Relaxed structures: Al0.3125Ga0.6875As/Al0.3125Ga0.6875As0.8125P0.1875 on GaAs(001)

Each layer is strained to the substrate's lattice, and an alloy is one quasirandom cell.

A superlattice of the two layers (Al18As44Ga30P4), relaxed in r2SCAN:
96
Lattice="7.9917 0 0 0 7.9917 0 0 0 33.7178" pbc="T T T"
Al 0.002 0.003 0.71
Al 3.995 0.046 0.691
Al 0.001 3.992 0.704
Ga 3.994 3.959 0.692
As 2.004 0.009 2.111
As 5.988 0.012 2.109
As 2 3.987 2.113
As 5.993 3.984 2.111
Ga 1.998 1.998 3.54
Al 5.993 1.997 3.535
Ga 2.008 5.994 3.518
Ga 5.985 5.994 3.515
As 3.998 1.998 4.947
As 7.989 1.999 4.946
As 0 5.994 4.926
As 3.998 5.994 4.941
Ga 0.002 4.002 6.351
Ga 3.994 3.998 6.356
Ga 0.002 7.987 6.352
Ga 3.994 7.989 6.357
As 1.998 0 7.769
As 1.997 3.996 7.767
As 5.995 3.997 7.765
As 5.994 7.99 7.766
Al 1.996 2 9.179
Ga 5.994 1.999 9.179
Ga 1.998 5.992 9.176
Ga 5.994 5.992 9.18
As 0.002 1.998 10.595
As 3.993 1.994 10.594
As 0.001 5.994 10.595
As 3.994 5.997 10.593
Ga 3.997 3.999 12.005
Al 7.988 3.997 12.002
Al 3.999 7.99 12.012
Al 7.989 7.99 12.005
As 1.995 3.997 13.417
As 5.995 3.995 13.421
As 1.996 7.99 13.415
As 5.996 7.99 13.42
Ga 1.999 1.997 14.832
Al 5.993 1.995 14.831
Ga 1.995 5.995 14.837
Ga 5.998 5.993 14.84
As 3.998 2 16.246
As 7.989 2 16.244
As 3.995 5.991 16.249
As 0.003 5.992 16.266
Al 0 0.01 17.664
Al 0.001 3.985 17.671
Al 3.995 3.995 17.663
Ga 3.994 7.99 17.66
As 2 0.008 19.077
As 5.992 0.013 19.077
As 2.002 3.988 19.076
As 5.989 3.983 19.076
Ga 2.042 1.997 20.51
Al 5.951 1.998 20.511
Ga 1.998 5.994 20.476
Ga 5.995 5.995 20.472
As 0.001 1.997 21.884
P 3.996 1.998 21.867
As 0 5.994 21.892
As 3.997 5.994 21.872
Ga 3.995 0.048 23.232
Ga 3.995 3.948 23.232
Ga 0.001 0.005 23.3
Ga 0.001 3.99 23.301
As 2.023 0.008 24.675
As 5.968 0.005 24.676
As 2.024 3.987 24.677
As 5.967 3.991 24.678
Ga 2.047 1.996 26.096
Ga 5.945 1.996 26.089
Ga 2.056 5.995 26.078
Al 5.939 5.996 26.085
As 0.002 5.992 27.447
P 3.997 1.997 27.457
As 7.991 1.998 27.454
P 3.996 5.995 27.453
Ga 3.994 -0.001 28.778
Al 3.995 3.998 28.773
Al 7.991 0.003 28.852
Al 0 3.992 28.857
As 2.02 0.01 30.226
As 5.97 0.013 30.227
As 2.024 3.985 30.222
As 5.967 3.984 30.222
Ga 2.013 5.991 31.617
Ga 5.98 5.992 31.617
Ga 2.058 1.999 31.661
Al 5.933 2.002 31.66
P 3.996 2 33.044
As 7.989 1.996 33.015
As 0.002 5.995 33.02
As 3.995 5.997 33.044
